Relaxed structures from a DFT study of Ti substituting for Sc at the Σ11 (113)[1-10] symmetric tilt grain boundary in L12 Al3Sc

They can include metastable forms and reference structures, such as a clean host or a free molecule. Learned potentials proposed many of the starting structures, and made any amorphous part.

A periodic cell (Al132Sc43Ti), relaxed in r2SCAN with the first 24 atoms held:
176
Lattice="11.5587 0 0 -2.8897 9.5839 0 0 0 27.6791" pbc="T T T"
Al 4.335 4.705 0
Al 10.114 4.705 0
Sc 1.445 4.833 0
Sc 7.224 4.833 0
Al 0.033 9.565 0
Al 2.856 9.565 0
Al 5.812 9.565 0
Al 8.636 9.565 0
Al -0.01 2.573 1.354
Al 2.9 2.573 1.354
Al 5.769 2.573 1.354
Al 8.679 2.573 1.354
Al 1.445 7.404 1.386
Al 7.224 7.404 1.386
Sc -1.445 7.397 1.471
Sc 4.335 7.397 1.471
Sc -1.445 7.397 26.208
Sc 4.335 7.397 26.208
Al -0.01 2.573 26.325
Al 2.9 2.573 26.325
Al 5.769 2.573 26.325
Al 8.679 2.573 26.325
Al 1.445 7.404 26.293
Al 7.224 7.404 26.293
Sc 4.334 0.411 2.618
Sc 10.113 0.411 2.618
Al 1.445 0.464 2.561
Al 7.224 0.464 2.561
Al 0.008 5.189 2.556
Al 2.882 5.19 2.555
Al 5.787 5.189 2.555
Al 8.662 5.189 2.555
Sc 1.445 3.045 3.838
Al 4.335 3.048 3.812
Sc 7.225 3.046 3.837
Al 10.115 3.048 3.813
Al 0.003 7.841 3.855
Al 2.887 7.843 3.855
Al 5.782 7.842 3.855
Al 8.667 7.842 3.856
Sc -1.444 5.657 5.046
Sc 4.335 5.658 5.044
Al 0.003 0.873 5.075
Al 2.886 0.872 5.074
Al 5.783 0.873 5.073
Al 8.665 0.872 5.075
Al 1.445 5.663 5.055
Al 7.225 5.663 5.054
Al -0.001 3.487 6.311
Al 2.892 3.488 6.306
Al 5.778 3.487 6.306
Al 8.671 3.487 6.311
Al -1.445 8.271 6.319
Sc 1.445 8.276 6.31
Al 4.335 8.271 6.317
Sc 7.224 8.276 6.31
Sc 1.45 1.305 7.547
Al 4.334 1.31 7.533
Sc 7.22 1.304 7.548
Al 10.114 1.31 7.537
Al -0.001 6.092 7.545
Al 2.89 6.092 7.54
Al 5.778 6.092 7.539
Al 8.67 6.092 7.543
Al 1.446 3.918 8.796
Sc 4.335 3.926 8.791
Al 7.223 3.915 8.796
Sc 10.114 3.922 8.809
Al 0.006 8.708 8.776
Al 2.883 8.708 8.777
Al 5.785 8.707 8.776
Al 8.666 8.706 8.777
Al 0.012 1.745 9.998
Al 2.904 1.744 10.007
Al 5.766 1.744 10.006
Al 8.658 1.745 9.999
Al -1.444 6.533 10.036
Sc 1.453 6.534 10.018
Al 4.334 6.527 10.04
Sc 7.216 6.524 10.013
Sc -1.443 9.173 11.223
Sc 4.334 9.171 11.224
Al 0.021 4.388 11.289
Al 2.909 4.359 11.303
Al 5.759 4.357 11.304
Al 8.65 4.387 11.289
Al 1.446 9.144 11.299
Al 7.223 9.12 11.281
Ti 4.335 2.161 12.285
Sc 10.115 2.191 12.374
Al 1.509 2.178 12.479
Al 7.164 2.179 12.477
Al -0.002 7.021 12.488
Al 2.905 7.008 12.489
Al 5.761 7 12.484
Al 8.674 7.011 12.484
Al 0.044 0.029 13.833
Al 8.622 0.029 13.831
Al 2.873 0.052 13.805
Al 5.795 0.053 13.806
Sc 1.441 4.763 13.841
Al 4.334 4.829 13.803
Sc 7.228 4.766 13.842
Al -1.445 4.887 13.836
Al 1.426 2.203 15.246
Sc 4.329 2.209 15.226
Al 7.234 2.201 15.246
Al -0.013 7.02 15.188
Al 2.895 7.016 15.184
Al 5.768 7.02 15.184
Al 8.682 7.024 15.189
Sc 10.109 2.199 15.311
Al 0.002 4.409 16.392
Al 2.887 4.407 16.378
Al 5.779 4.404 16.377
Al 8.663 4.409 16.393
Al 1.444 9.136 16.365
Al 7.222 9.127 16.39
Sc -1.442 9.188 16.444
Sc 4.328 9.184 16.44
Al -1.445 6.55 17.647
Al 4.332 6.545 17.639
Al 8.663 1.749 17.688
Al 0.001 1.751 17.688
Al 2.896 1.755 17.67
Al 5.77 1.754 17.669
Sc 7.222 6.545 17.665
Sc 1.444 6.551 17.662
Al 1.445 3.928 18.878
Sc 4.333 3.936 18.875
Al 7.221 3.926 18.879
Sc 10.112 3.933 18.878
Al 0.002 8.723 18.895
Al 2.884 8.723 18.895
Al 5.779 8.72 18.898
Al 8.664 8.721 18.898
Sc 1.446 1.316 20.136
Al 4.334 1.323 20.141
Sc 7.222 1.314 20.137
Al -0.002 6.102 20.137
Al 2.889 6.101 20.136
Al 5.777 6.101 20.136
Al 8.669 6.102 20.138
Al 10.112 1.321 20.151
Al -0.001 3.497 21.37
Al 2.89 3.497 21.368
Al 5.777 3.497 21.369
Al 8.668 3.497 21.371
Al -1.446 8.278 21.358
Sc 1.444 8.286 21.364
Al 4.333 8.278 21.358
Sc 7.222 8.284 21.367
Al 0.003 0.878 22.606
Al 2.887 0.879 22.605
Al 5.782 0.878 22.605
Al 8.665 0.878 22.607
Sc -1.446 5.664 22.634
Al 1.444 5.67 22.624
Sc 4.333 5.664 22.632
Al 7.224 5.669 22.625
Sc 7.223 3.05 23.841
Sc 1.445 3.05 23.841
Al 0.002 7.847 23.822
Al 2.887 7.846 23.823
Al 5.781 7.847 23.823
Al 8.667 7.846 23.823
Al 4.334 3.051 23.866
Al 10.113 3.05 23.866
Sc 4.334 0.413 25.061
Sc 10.114 0.412 25.061
Al 1.445 0.467 25.119
Al 7.224 0.467 25.119
Al 0.008 5.19 25.123
Al 2.881 5.192 25.123
Al 5.787 5.19 25.122
Al 8.66 5.192 25.124

A periodic cell (Al132Sc43Ti), relaxed in r2SCAN with the first 24 atoms held:
176
Lattice="11.5587 0 0 -2.8897 9.5839 0 0 0 27.6791" pbc="T T T"
Al 4.335 4.705 0
Al 10.114 4.705 0
Sc 1.445 4.833 0
Sc 7.224 4.833 0
Al 0.033 9.565 0
Al 2.856 9.565 0
Al 5.812 9.565 0
Al 8.636 9.565 0
Al -0.01 2.573 1.354
Al 2.9 2.573 1.354
Al 5.769 2.573 1.354
Al 8.679 2.573 1.354
Al 1.445 7.404 1.386
Al 7.224 7.404 1.386
Sc -1.445 7.397 1.471
Sc 4.335 7.397 1.471
Sc -1.445 7.397 26.208
Sc 4.335 7.397 26.208
Al -0.01 2.573 26.325
Al 2.9 2.573 26.325
Al 5.769 2.573 26.325
Al 8.679 2.573 26.325
Al 1.445 7.404 26.293
Al 7.224 7.404 26.293
Sc 4.334 0.412 2.618
Sc 10.113 0.413 2.618
Al 1.445 0.465 2.562
Al 7.224 0.465 2.561
Al 0.009 5.19 2.557
Al 2.882 5.191 2.557
Al 5.787 5.19 2.557
Al 8.662 5.191 2.556
Sc 1.446 3.047 3.839
Al 4.335 3.05 3.814
Sc 7.225 3.048 3.838
Al 10.114 3.05 3.813
Al 0.003 7.844 3.856
Al 2.886 7.844 3.856
Al 5.784 7.844 3.856
Al 8.666 7.845 3.856
Sc -1.444 5.661 5.045
Sc 4.335 5.662 5.049
Al 0.003 0.873 5.073
Al 2.887 0.873 5.074
Al 5.782 0.875 5.073
Al 8.665 0.875 5.073
Al 1.445 5.668 5.056
Al 7.225 5.668 5.055
Al -0.001 3.493 6.311
Al 2.893 3.493 6.312
Al 5.776 3.492 6.311
Al 8.671 3.493 6.31
Al -1.444 8.275 6.316
Sc 1.45 8.283 6.316
Al 4.335 8.274 6.322
Sc 7.219 8.281 6.317
Sc 1.446 1.307 7.542
Al 4.337 1.314 7.536
Sc 7.225 1.31 7.534
Al 10.111 1.312 7.537
Al -0.001 6.096 7.539
Al 2.894 6.101 7.542
Al 5.773 6.1 7.543
Al 8.671 6.096 7.54
Al 1.446 3.925 8.791
Sc 4.34 3.931 8.811
Al 7.223 3.918 8.797
Sc 10.108 3.921 8.808
Al 0.011 8.719 8.776
Al 2.903 8.721 8.8
Al 5.767 8.72 8.8
Al 8.659 8.717 8.777
Al -0.004 1.74 9.989
Al 2.896 1.741 9.987
Al 5.799 1.717 10
Al 8.649 1.717 10.002
Al -1.445 6.541 10.03
Sc 1.444 6.543 10.004
Sc 7.224 6.537 10.005
Al 4.335 6.57 10.045
Sc -1.444 9.179 11.219
Ti 4.334 9.179 11.205
Al 0.009 4.404 11.284
Al 2.891 4.413 11.287
Al 5.785 4.403 11.284
Al 8.654 4.394 11.281
Al 1.485 9.132 11.275
Al 7.184 9.13 11.276
Al 7.226 2.139 12.433
Al 1.447 2.187 12.449
Sc 4.334 2.202 12.363
Sc 10.117 2.203 12.367
Al 0.005 7.03 12.48
Al 8.661 7.027 12.481
Al 2.92 7.052 12.465
Al 5.751 7.051 12.464
Al 0.026 0.017 13.825
Al 2.86 0.02 13.824
Al 5.829 0.012 13.803
Al 8.615 0.008 13.801
Sc 1.446 4.77 13.829
Sc 7.222 4.754 13.82
Al -1.446 4.883 13.833
Al 4.334 4.895 13.817
Al 1.44 2.189 15.214
Al 7.218 2.177 15.204
Al -0.016 7.014 15.184
Al 2.895 7.023 15.175
Al 5.772 7.02 15.173
Al 8.681 7.011 15.183
Sc 4.331 2.186 15.296
Sc 10.107 2.183 15.297
Al 0.005 4.397 16.378
Al 2.882 4.402 16.376
Al 5.784 4.397 16.372
Al 8.659 4.396 16.376
Al 1.442 9.123 16.393
Al 7.223 9.122 16.392
Sc -1.447 9.179 16.442
Sc 4.333 9.174 16.439
Al -1.447 6.538 17.637
Al 4.333 6.538 17.634
Al -0.001 1.743 17.681
Al 2.886 1.743 17.681
Al 5.779 1.741 17.677
Al 8.664 1.74 17.678
Sc 1.445 6.54 17.659
Sc 7.221 6.538 17.658
Al 1.443 3.922 18.878
Sc 4.334 3.927 18.865
Al 7.222 3.921 18.876
Sc 10.111 3.925 18.868
Al 0.001 8.713 18.898
Al 2.885 8.712 18.898
Al 5.78 8.71 18.898
Al 8.663 8.712 18.898
Sc 1.444 1.308 20.136
Al 4.333 1.315 20.144
Sc 7.223 1.308 20.133
Al 10.113 1.313 20.144
Al -0.003 6.096 20.133
Al 2.889 6.095 20.134
Al 5.777 6.094 20.132
Al 8.669 6.095 20.133
Al -0.002 3.492 21.366
Al 2.89 3.492 21.366
Al 5.777 3.492 21.365
Al 8.669 3.491 21.366
Al -1.446 8.272 21.358
Sc 1.443 8.279 21.367
Al 4.333 8.272 21.357
Sc 7.223 8.278 21.367
Al 0.002 0.874 22.605
Al 2.887 0.875 22.604
Al 5.782 0.874 22.604
Al 8.666 0.875 22.604
Sc -1.446 5.66 22.631
Al 1.444 5.665 22.622
Sc 4.334 5.66 22.631
Al 7.223 5.665 22.622
Sc 1.444 3.048 23.84
Sc 7.223 3.047 23.839
Al 0.002 7.844 23.822
Al 2.887 7.843 23.823
Al 5.781 7.843 23.822
Al 8.666 7.842 23.823
Al 4.334 3.049 23.864
Al 10.113 3.049 23.865
Sc 4.334 0.411 25.06
Sc 10.114 0.411 25.06
Al 1.445 0.466 25.118
Al 7.224 0.466 25.118
Al 0.008 5.189 25.122
Al 2.881 5.191 25.122
Al 5.787 5.189 25.121
Al 8.66 5.19 25.122

A periodic cell (Al132Sc43Ti), relaxed in r2SCAN with the first 24 atoms held:
176
Lattice="11.5587 0 0 -2.8897 9.5839 0 0 0 27.6791" pbc="T T T"
Al 4.335 4.705 0
Al 10.114 4.705 0
Sc 1.445 4.833 0
Sc 7.224 4.833 0
Al 0.033 9.565 0
Al 2.856 9.565 0
Al 5.812 9.565 0
Al 8.636 9.565 0
Al -0.01 2.573 1.354
Al 2.9 2.573 1.354
Al 5.769 2.573 1.354
Al 8.679 2.573 1.354
Al 1.445 7.404 1.386
Al 7.224 7.404 1.386
Sc -1.445 7.397 1.471
Sc 4.335 7.397 1.471
Sc -1.445 7.397 26.208
Sc 4.335 7.397 26.208
Al -0.01 2.573 26.325
Al 2.9 2.573 26.325
Al 5.769 2.573 26.325
Al 8.679 2.573 26.325
Al 1.445 7.404 26.293
Al 7.224 7.404 26.293
Sc 4.334 0.412 2.618
Sc 10.113 0.412 2.619
Al 1.445 0.465 2.561
Al 7.224 0.465 2.563
Al 0.008 5.191 2.556
Al 2.882 5.191 2.556
Al 5.787 5.19 2.557
Al 8.663 5.19 2.556
Sc 1.445 3.047 3.838
Al 4.335 3.052 3.813
Sc 7.225 3.05 3.842
Al 10.114 3.052 3.812
Al 0.004 7.841 3.854
Al 2.888 7.843 3.856
Al 5.781 7.843 3.856
Al 8.667 7.843 3.856
Al 0.003 0.874 5.072
Al 2.887 0.875 5.073
Al 5.784 0.875 5.074
Al 8.664 0.873 5.074
Sc -1.449 5.662 5.052
Al 1.446 5.667 5.051
Sc 4.34 5.663 5.051
Al 7.224 5.666 5.061
Al -0.001 3.493 6.307
Al 2.893 3.494 6.306
Al 5.782 3.499 6.311
Al 8.666 3.499 6.312
Al -1.447 8.269 6.323
Sc 1.445 8.279 6.313
Al 4.338 8.271 6.322
Sc 7.224 8.281 6.305
Sc 1.441 1.302 7.538
Al 4.335 1.317 7.526
Sc 7.229 1.312 7.542
Al 10.113 1.31 7.533
Al -0.009 6.1 7.54
Al 2.899 6.101 7.54
Al 5.796 6.104 7.569
Al 8.652 6.103 7.57
Al 1.445 3.925 8.786
Sc 4.332 3.927 8.796
Sc 10.117 3.923 8.796
Al 7.225 3.958 8.804
Al -0.003 8.709 8.77
Al 2.895 8.71 8.77
Al 5.801 8.688 8.783
Al 8.648 8.686 8.785
Al -0.001 1.74 9.981
Al 2.888 1.747 9.984
Al 8.665 1.746 9.981
Al 5.788 1.753 9.983
Al -1.481 6.541 10.027
Sc 1.445 6.544 9.999
Al 4.371 6.543 10.025
Ti 7.224 6.542 10.008
Sc -1.442 9.183 11.217
Sc 4.332 9.186 11.216
Al -0.002 4.41 11.28
Al 2.89 4.412 11.278
Al 5.808 4.431 11.263
Al 8.644 4.429 11.264
Al 1.445 9.126 11.279
Al 7.224 9.094 11.256
Sc 10.108 2.195 12.348
Al 1.446 2.189 12.446
Sc 4.344 2.209 12.356
Al 7.228 2.195 12.437
Al 5.784 7.011 12.448
Al 8.665 7.01 12.449
Al -0.019 7.016 12.471
Al 2.909 7.016 12.471
Al 0.03 0.022 13.82
Al 2.855 0.029 13.825
Al 5.812 0.027 13.825
Al 8.636 0.018 13.818
Sc 1.445 4.765 13.824
Sc 7.224 4.753 13.838
Al -1.449 4.885 13.82
Al 4.338 4.889 13.82
Al 1.44 2.19 15.215
Al 7.218 2.185 15.212
Al -0.014 7.015 15.176
Al 2.9 7.015 15.176
Al 5.769 7.012 15.174
Al 8.677 7.011 15.175
Sc 4.33 2.196 15.297
Sc 10.108 2.192 15.291
Al 0.006 4.398 16.38
Al 2.878 4.4 16.383
Al 5.785 4.398 16.383
Al 8.66 4.399 16.382
Al 1.443 9.123 16.38
Al 7.222 9.12 16.38
Sc -1.448 9.175 16.438
Sc 4.334 9.175 16.437
Al -1.447 6.539 17.639
Al 4.333 6.54 17.639
Al -0.001 1.743 17.678
Al 2.884 1.744 17.681
Al 5.779 1.744 17.68
Al 8.666 1.742 17.679
Sc 1.443 6.542 17.659
Sc 7.223 6.54 17.661
Al 1.443 3.923 18.878
Sc 4.333 3.927 18.87
Al 7.222 3.922 18.88
Sc 10.112 3.927 18.87
Al 0 8.713 18.896
Al 2.885 8.713 18.896
Al 5.78 8.713 18.896
Al 8.664 8.713 18.896
Sc 1.443 1.308 20.135
Al 4.333 1.315 20.143
Sc 7.223 1.308 20.135
Al 10.113 1.315 20.143
Al -0.003 6.096 20.133
Al 2.889 6.096 20.134
Al 5.777 6.096 20.134
Al 8.669 6.095 20.135
Al -0.002 3.493 21.366
Al 2.89 3.493 21.367
Al 5.777 3.492 21.367
Al 8.669 3.492 21.367
Al -1.446 8.273 21.357
Sc 1.443 8.279 21.366
Al 4.333 8.273 21.358
Sc 7.223 8.28 21.366
Al 0.003 0.874 22.604
Al 2.886 0.875 22.604
Al 5.782 0.874 22.604
Al 8.666 0.875 22.604
Sc -1.446 5.66 22.631
Al 1.444 5.666 22.623
Sc 4.333 5.66 22.632
Al 7.223 5.666 22.623
Sc 1.444 3.048 23.84
Sc 7.224 3.047 23.84
Al 0.001 7.844 23.822
Al 2.887 7.843 23.822
Al 5.781 7.844 23.822
Al 8.666 7.843 23.822
Al 4.334 3.049 23.865
Al 10.113 3.049 23.865
Sc 4.334 0.412 25.06
Sc 10.114 0.412 25.06
Al 1.445 0.466 25.118
Al 7.224 0.466 25.118
Al 0.008 5.189 25.122
Al 2.881 5.191 25.122
Al 5.787 5.189 25.122
Al 8.66 5.191 25.122

A periodic cell (Al132Sc43Ti), relaxed in r2SCAN with the first 24 atoms held:
176
Lattice="11.5587 0 0 -2.8897 9.5839 0 0 0 27.6791" pbc="T T T"
Al 4.335 4.705 0
Al 10.114 4.705 0
Sc 1.445 4.833 0
Sc 7.224 4.833 0
Al 0.033 9.565 0
Al 2.856 9.565 0
Al 5.812 9.565 0
Al 8.636 9.565 0
Al -0.01 2.573 1.354
Al 2.9 2.573 1.354
Al 5.769 2.573 1.354
Al 8.679 2.573 1.354
Al 1.445 7.404 1.386
Al 7.224 7.404 1.386
Sc -1.445 7.397 1.471
Sc 4.335 7.397 1.471
Sc -1.445 7.397 26.208
Sc 4.335 7.397 26.208
Al -0.01 2.573 26.325
Al 2.9 2.573 26.325
Al 5.769 2.573 26.325
Al 8.679 2.573 26.325
Al 1.445 7.404 26.293
Al 7.224 7.404 26.293
Sc 4.334 0.412 2.619
Sc 10.114 0.412 2.619
Al 1.445 0.465 2.562
Al 7.224 0.465 2.562
Al 0.008 5.189 2.557
Al 2.883 5.19 2.556
Al 5.787 5.189 2.557
Al 8.662 5.19 2.557
Sc 1.446 3.047 3.838
Sc 7.225 3.048 3.838
Al 10.114 3.05 3.814
Al 4.335 3.05 3.814
Al 0.003 7.844 3.856
Al 2.887 7.844 3.856
Al 5.782 7.843 3.856
Al 8.667 7.845 3.857
Sc -1.444 5.661 5.048
Sc 4.335 5.661 5.047
Al 0.003 0.876 5.075
Al 2.886 0.876 5.075
Al 5.782 0.876 5.074
Al 8.666 0.876 5.074
Al 1.445 5.666 5.055
Al 7.225 5.666 5.056
Al -0.001 3.493 6.312
Al 2.893 3.493 6.312
Al 5.779 3.494 6.311
Al 8.671 3.493 6.311
Al -1.444 8.274 6.321
Sc 1.445 8.28 6.312
Al 4.336 8.274 6.319
Sc 7.225 8.28 6.312
Sc 1.445 1.312 7.546
Al 4.334 1.318 7.533
Sc 7.225 1.309 7.542
Al 10.115 1.317 7.534
Al -0.002 6.097 7.542
Al 2.891 6.096 7.542
Al 5.779 6.095 7.543
Al 8.671 6.096 7.544
Al 1.445 3.924 8.806
Sc 4.33 3.931 8.814
Al 7.225 3.923 8.796
Sc 10.119 3.931 8.814
Al 0.001 8.716 8.78
Al 2.887 8.714 8.777
Al 5.784 8.714 8.779
Al 8.668 8.715 8.783
Al 5.783 1.745 9.993
Al 8.668 1.745 9.994
Al 0.006 1.752 9.999
Al 2.883 1.753 10
Al -1.441 6.541 10.044
Sc 1.445 6.544 10.002
Al 4.331 6.538 10.041
Sc 7.224 6.538 10.016
Sc -1.441 9.187 11.239
Sc 4.331 9.17 11.229
Al 0.023 4.41 11.328
Al 2.867 4.41 11.327
Al 5.779 4.402 11.298
Al 8.671 4.402 11.299
Al 1.444 9.12 11.289
Al 7.225 9.12 11.289
Sc 4.341 2.188 12.37
Sc 10.111 2.188 12.371
Al 1.447 2.232 12.474
Al 7.226 2.182 12.453
Al 0.01 7.001 12.493
Al 2.878 6.997 12.495
Al 5.759 7.007 12.49
Al 8.69 7.01 12.49
Al 0.034 0.032 13.839
Al 2.86 0.026 13.838
Al 5.808 0.01 13.839
Al 8.629 0.015 13.838
Ti 1.446 4.773 13.838
Sc 7.224 4.756 13.839
Al -1.396 4.875 13.837
Al 4.284 4.871 13.838
Al 1.439 2.232 15.201
Al 7.218 2.181 15.222
Al 0.007 7.001 15.183
Al 2.877 6.997 15.182
Al 5.757 7.007 15.186
Al 8.689 7.01 15.188
Sc 4.333 2.188 15.307
Sc 10.104 2.188 15.306
Al 0.021 4.41 16.349
Al 2.864 4.41 16.35
Al 5.777 4.401 16.378
Al 8.667 4.402 16.379
Al 1.441 9.119 16.387
Al 7.223 9.119 16.387
Sc -1.443 9.187 16.438
Sc 4.328 9.17 16.448
Al -1.443 6.542 17.633
Al 4.329 6.538 17.636
Al 5.779 1.746 17.683
Al 8.665 1.743 17.684
Al 0.002 1.752 17.677
Al 2.88 1.753 17.678
Sc 1.443 6.544 17.675
Sc 7.222 6.538 17.661
Al 1.442 3.924 18.872
Sc 4.328 3.93 18.863
Al 7.223 3.923 18.882
Sc 10.116 3.931 18.863
Al -0.002 8.716 18.897
Al 2.884 8.714 18.901
Al 5.781 8.713 18.898
Al 8.665 8.716 18.894
Sc 1.443 1.312 20.132
Al 4.332 1.319 20.146
Sc 7.223 1.31 20.136
Al 10.113 1.317 20.144
Al -0.004 6.096 20.135
Al 2.889 6.095 20.136
Al 5.777 6.094 20.135
Al 8.669 6.095 20.134
Al -0.003 3.493 21.366
Al 2.891 3.493 21.367
Al 5.777 3.494 21.367
Al 8.669 3.494 21.367
Al -1.447 8.274 21.356
Sc 1.442 8.28 21.366
Al 4.333 8.273 21.359
Sc 7.223 8.279 21.365
Al 0.002 0.875 22.603
Al 2.886 0.876 22.604
Al 5.781 0.876 22.605
Al 8.666 0.876 22.604
Sc -1.446 5.66 22.631
Al 1.444 5.666 22.623
Sc 4.333 5.66 22.631
Al 7.223 5.665 22.622
Sc 1.444 3.048 23.84
Sc 7.223 3.048 23.841
Al 0.001 7.845 23.822
Al 2.887 7.843 23.823
Al 5.781 7.844 23.822
Al 8.666 7.844 23.822
Al 4.334 3.049 23.864
Al 10.113 3.049 23.864
Sc 4.334 0.412 25.06
Sc 10.114 0.412 25.06
Al 1.445 0.466 25.118
Al 7.224 0.466 25.118
Al 0.008 5.189 25.122
Al 2.88 5.191 25.122
Al 5.787 5.189 25.121
Al 8.66 5.19 25.122

A slab (Al132Sc43Ti), relaxed in r2SCAN with the first 24 atoms held:
176
Lattice="11.5587 0 0 -2.8897 9.5839 0 0 0 39.16" pbc="T T F"
Sc -1.445 7.403 18.724
Sc 4.334 7.403 18.724
Al -0.007 2.579 18.839
Al 2.896 2.579 18.839
Al 5.773 2.579 18.839
Al 8.675 2.579 18.839
Al 1.444 7.412 18.81
Al 7.224 7.412 18.81
Al 4.334 4.71 20.189
Al 10.114 4.71 20.189
Sc 1.444 4.84 20.193
Sc 7.224 4.84 20.193
Al 0.034 9.574 20.193
Al 2.855 9.574 20.193
Al 5.814 9.574 20.193
Al 8.635 9.574 20.193
Al -0.008 2.581 21.546
Al 2.897 2.581 21.546
Al 5.772 2.581 21.546
Al 8.677 2.581 21.546
Al 1.444 7.412 21.581
Al 7.224 7.412 21.581
Sc -1.445 7.401 21.663
Sc 4.334 7.401 21.663
Sc 1.445 4.728 6.496
Sc 7.225 4.729 6.496
Al -1.444 4.984 6.549
Al 4.335 4.984 6.55
Al 0.081 9.556 6.59
Al 2.809 9.557 6.589
Al 5.861 9.556 6.59
Al 8.588 9.557 6.589
Al 1.445 2.104 7.559
Al 7.224 2.104 7.559
Al 0.026 6.992 7.623
Al 2.865 6.992 7.622
Al 5.805 6.992 7.623
Al 8.644 6.992 7.622
Sc 4.335 2.244 7.658
Sc 10.114 2.244 7.658
Al -0.001 4.364 8.935
Al 2.891 4.364 8.937
Al 5.779 4.364 8.935
Al 8.67 4.364 8.937
Sc -1.444 9.122 8.987
Sc 4.335 9.122 8.987
Al 1.445 9.154 8.992
Al 7.224 9.154 8.992
Al 2.878 1.759 10.149
Al 8.657 1.759 10.149
Al -1.445 6.513 10.123
Al 4.335 6.513 10.123
Al 0.012 1.759 10.15
Al 5.792 1.759 10.15
Sc 1.445 6.52 10.216
Sc 7.224 6.52 10.216
Al 1.445 3.928 11.433
Sc 4.335 3.928 11.42
Al 7.225 3.928 11.433
Sc 10.114 3.928 11.42
Al -0.005 8.705 11.428
Al 2.896 8.705 11.428
Al 5.774 8.705 11.428
Al 8.676 8.705 11.428
Sc 1.445 1.318 12.644
Al 4.335 1.313 12.64
Sc 7.224 1.318 12.644
Al 10.114 1.313 12.64
Al -0.005 6.099 12.665
Al 2.896 6.099 12.665
Al 5.774 6.099 12.665
Al 8.675 6.099 12.665
Al -0.004 3.491 13.894
Al 2.894 3.491 13.894
Al 5.776 3.491 13.894
Al 8.673 3.491 13.894
Al -1.445 8.283 13.895
Sc 1.445 8.287 13.885
Al 4.334 8.283 13.896
Sc 7.224 8.287 13.885
Al 0.002 0.883 15.119
Al 2.887 0.883 15.119
Al 5.781 0.883 15.119
Al 8.666 0.883 15.119
Al 1.445 5.669 15.141
Al 7.224 5.669 15.141
Sc -1.444 5.663 15.162
Sc 4.335 5.663 15.162
Al 0.002 7.85 16.342
Al 2.886 7.85 16.342
Al 8.666 7.85 16.342
Al 5.782 7.85 16.342
Sc 1.445 3.052 16.358
Al 4.335 3.052 16.385
Sc 7.224 3.052 16.358
Al 10.114 3.052 16.385
Sc 4.334 0.418 17.575
Sc 10.113 0.418 17.575
Al 1.445 0.47 17.633
Al 7.224 0.47 17.633
Al 0.009 5.196 17.64
Al 2.88 5.196 17.641
Al 5.789 5.196 17.64
Al 8.659 5.197 17.641
Al 0.01 5.198 22.747
Al 2.879 5.198 22.746
Al 5.787 5.196 22.746
Al 8.66 5.197 22.745
Sc 4.334 0.419 22.809
Sc 10.113 0.419 22.806
Al 1.445 0.469 22.754
Al 7.224 0.468 22.753
Sc 7.223 3.05 24.018
Sc 1.445 3.052 24.021
Al 4.334 3.054 24.006
Al 10.114 3.054 24.005
Al 5.778 7.853 24.047
Al 8.669 7.854 24.048
Al 0.002 7.851 24.053
Al 2.887 7.851 24.052
Sc -1.448 5.668 25.236
Al 1.445 5.674 25.234
Sc 4.337 5.668 25.236
Al 7.223 5.67 25.225
Al 0.006 0.878 25.261
Al 2.885 0.878 25.266
Al 5.784 0.877 25.266
Al 8.663 0.879 25.261
Al 0.007 3.493 26.487
Al 2.885 3.493 26.489
Al 5.785 3.494 26.485
Al 8.66 3.494 26.484
Al -1.444 8.273 26.525
Sc 1.445 8.289 26.52
Al 4.333 8.274 26.525
Sc 7.223 8.289 26.497
Sc 1.441 1.31 27.742
Al 4.334 1.318 27.719
Sc 7.228 1.317 27.739
Al 10.113 1.311 27.716
Al 0.004 6.092 27.724
Al 2.887 6.092 27.725
Al 5.8 6.092 27.726
Al 8.648 6.092 27.725
Sc 4.331 3.906 28.93
Sc 10.115 3.905 28.923
Al 1.445 3.907 29.027
Al 7.223 3.931 29.015
Al 0.007 8.724 29.011
Al 2.883 8.726 29.012
Al 5.805 8.702 28.994
Al 8.64 8.699 28.995
Al -1.507 6.541 30.144
Al 4.396 6.546 30.145
Ti 7.224 6.501 30.064
Al 2.892 1.749 30.217
Al -0.005 1.751 30.202
Al 5.784 1.761 30.209
Al 8.664 1.761 30.198
Sc 1.444 6.511 30.188
Al -0.04 4.384 31.52
Al 2.921 4.389 31.523
Al 5.79 4.424 31.475
Al 8.666 4.42 31.472
Al 7.223 9.056 31.511
Sc -1.453 9.222 31.491
Sc 4.339 9.231 31.495
Al 1.443 9.05 31.667
Al -0.184 6.915 32.529
Al 3.07 6.919 32.53
Al 5.818 6.974 32.523
Al 8.629 6.968 32.518
Sc 4.347 2.146 32.64
Sc 10.102 2.11 32.622
Al 1.443 2.373 32.594
Al 7.226 2.406 32.576
